Relaxed point defects in CsMg2LiTe3 (P2221)

Each is one defect in a periodic cell, named by the atoms that it adds and removes. Nearby atoms may have rearranged, and its site needn't be the most stable one. Unless it was free, the lattice is the bulk crystal's, which may come from another functional.

Sb in place of one Te atom (Cs8Li8Mg16SbTe23, charge +1), loosely relaxed in HSE06:
56
Lattice="0 0 12.9829 0 -13.0269 0 11.0691 -6.5134 6.4914" pbc="T T T"
Sb 0.325 -11.328 1.204
Te 0.01 -4.896 1.642
Mg 1.735 -9.743 3.147
Li 1.969 -12.978 3.182
Li 1.905 -6.516 3.274
Mg 1.72 -3.351 3.352
Te 3.255 -11.333 4.839
Te 0.062 -8.076 4.809
Cs 5.552 -8.135 4.836
Te 7.81 -4.839 4.837
Cs 5.533 -14.659 4.937
Te 7.76 -11.405 4.858
Te 0.153 -1.575 4.9
Te 3.275 -4.943 4.957
Mg 9.391 -16.249 6.432
Li 9.257 -6.458 6.398
Li 9.158 -13.013 6.484
Mg 1.801 -12.927 6.535
Mg 9.339 -9.856 6.48
Mg 1.757 -6.62 6.536
Cs 5.61 -11.346 8.05
Te 7.894 -8.119 8.031
Te 7.853 -14.669 8.103
Te 0.031 -4.936 8.053
Cs 5.565 -4.86 8.105
Te 3.15 -8.297 8.283
Te 3.242 -14.402 8.374
Mg 9.547 -6.704 9.635
Mg 9.36 -13.02 9.716
Mg 1.689 -3.256 9.651
Mg 1.35 -9.701 9.814
Li 1.839 -6.489 9.771
Li 1.555 -12.997 9.947
Te 8.174 -4.843 11.105
Te 7.835 -11.365 11.34
Cs 5.608 -8 11.322
Te 3.237 -4.809 11.317
Cs 5.667 -14.757 11.391
Te 2.311 -11.306 12.087
Mg 9.512 -16.257 12.917
Li 9.253 -13.016 12.926
Mg 9.441 -9.767 12.922
Li 9.282 -6.517 12.887
Mg 1.757 -6.428 13.001
Mg 1.48 -13.816 13.104
Te 7.918 -14.685 14.535
Te 7.847 -8.137 14.47
Te 11.036 -17.975 14.61
Cs 5.539 -11.397 14.596
Te 3.305 -8.059 14.587
Cs 5.606 -4.895 14.593
Te 3.333 -14.826 14.727
Mg 9.318 -12.95 16.173
Mg 9.235 -6.484 16.159
Te 10.863 -8.299 17.681
Te 11.002 -14.43 17.888

Sb in place of one Te atom (Cs8Li8Mg16SbTe23, atomic moments summing to 0.5 μB), relaxed in HSE06:
56
Lattice="0 0 12.9829 0 -13.0269 0 11.0691 -6.5134 6.4914" pbc="T T T"
Sb 0.094 -11.373 1.525
Te 0.001 -4.929 1.625
Li 1.882 -12.964 3.193
Mg 1.682 -9.768 3.199
Li 1.862 -6.505 3.258
Mg 1.67 -3.287 3.277
Te 0.024 -8.075 4.848
Cs 5.541 -14.656 4.884
Te 3.253 -11.354 4.858
Te 7.818 -11.38 4.882
Cs 5.541 -8.129 4.867
Te 3.228 -4.88 4.893
Te 7.844 -4.845 4.857
Te 0.059 -1.578 4.881
Mg 9.425 -16.284 6.499
Mg 1.763 -12.987 6.486
Li 9.198 -13.023 6.483
Mg 9.397 -9.793 6.484
Mg 1.732 -6.543 6.503
Li 9.272 -6.451 6.481
Te 7.834 -14.656 8.091
Cs 5.523 -11.376 8.13
Te 7.867 -8.146 8.066
Te 0.004 -4.936 8.091
Cs 5.554 -4.874 8.101
Te 3.23 -14.601 8.181
Te 3.188 -8.197 8.175
Mg 9.346 -13.033 9.722
Mg 9.455 -6.595 9.668
Mg 1.67 -3.267 9.696
Li 1.756 -13.026 9.787
Mg 1.559 -9.756 9.763
Li 1.831 -6.51 9.751
Cs 5.534 -8.126 11.349
Te 3.231 -4.855 11.324
Te 7.999 -4.852 11.253
Cs 5.545 -14.651 11.373
Te 7.852 -11.371 11.359
Te 2.955 -11.365 11.546
Li 9.259 -6.515 12.937
Mg 9.465 -16.265 12.958
Mg 1.623 -13.297 13.033
Li 9.241 -13.018 12.956
Mg 9.43 -9.764 12.955
Mg 1.738 -6.486 12.986
Te 7.853 -8.143 14.534
Te 11.061 -17.972 14.596
Te 7.878 -14.671 14.558
Cs 5.518 -11.392 14.605
Te 3.257 -8.103 14.618
Cs 5.571 -4.883 14.597
Te 3.257 -14.743 14.66
Mg 9.334 -12.995 16.213
Mg 9.309 -6.502 16.207
Te 11.005 -8.171 17.776
Te 11.049 -14.543 17.859

Sb in place of one Te atom (Cs8Li8Mg16SbTe23, charge -1), relaxed in HSE06:
56
Lattice="0 0 12.9829 0 -13.0269 0 11.0691 -6.5134 6.4914" pbc="T T T"
Sb 0.006 -11.454 1.614
Te 0.001 -4.947 1.62
Mg 1.615 -9.825 3.146
Li 1.794 -12.964 3.169
Mg 1.645 -3.238 3.247
Li 1.84 -6.521 3.25
Te 3.231 -11.379 4.845
Cs 5.533 -14.653 4.85
Te 7.871 -11.371 4.876
Te 0.005 -8.094 4.86
Cs 5.535 -8.137 4.881
Te 3.195 -4.87 4.863
Te 7.852 -4.861 4.873
Mg 1.734 -13.03 6.458
Li 9.224 -13.034 6.481
Mg 9.429 -9.745 6.49
Mg 1.713 -6.535 6.487
Mg 9.473 -16.337 6.568
Li 9.28 -6.444 6.56
Te 3.216 -14.686 8.111
Te 7.827 -14.645 8.078
Te 0.001 -11.473 8.111
Cs 5.537 -11.394 8.092
Te 3.201 -8.167 8.137
Te 7.851 -8.167 8.101
Te 0.002 -4.952 8.104
Cs 5.571 -4.892 8.106
Li 1.849 -13.044 9.726
Mg 9.341 -13.045 9.73
Li 1.824 -6.525 9.741
Mg 9.394 -6.438 9.693
Mg 1.649 -3.264 9.719
Mg 1.646 -9.789 9.753
Te 3.251 -11.41 11.299
Te 3.218 -4.878 11.32
Te 0.023 -1.593 11.334
Cs 5.522 -14.663 11.359
Te 7.861 -11.39 11.382
Te 0.002 -8.077 11.354
Cs 5.548 -8.148 11.35
Te 11.055 -8.093 11.371
Te 7.824 -4.881 11.412
Mg 9.425 -16.296 12.97
Mg 1.682 -12.977 13.015
Li 9.248 -13.037 12.967
Mg 9.432 -9.774 12.976
Mg 1.736 -6.518 12.979
Li 9.217 -6.533 12.977
Te 3.226 -14.695 14.616
Te 7.871 -14.667 14.578
Cs 5.497 -11.404 14.596
Te 7.86 -8.182 14.592
Te 3.253 -8.117 14.631
Cs 5.538 -4.878 14.629
Mg 9.354 -13.025 16.226
Mg 9.342 -6.529 16.247
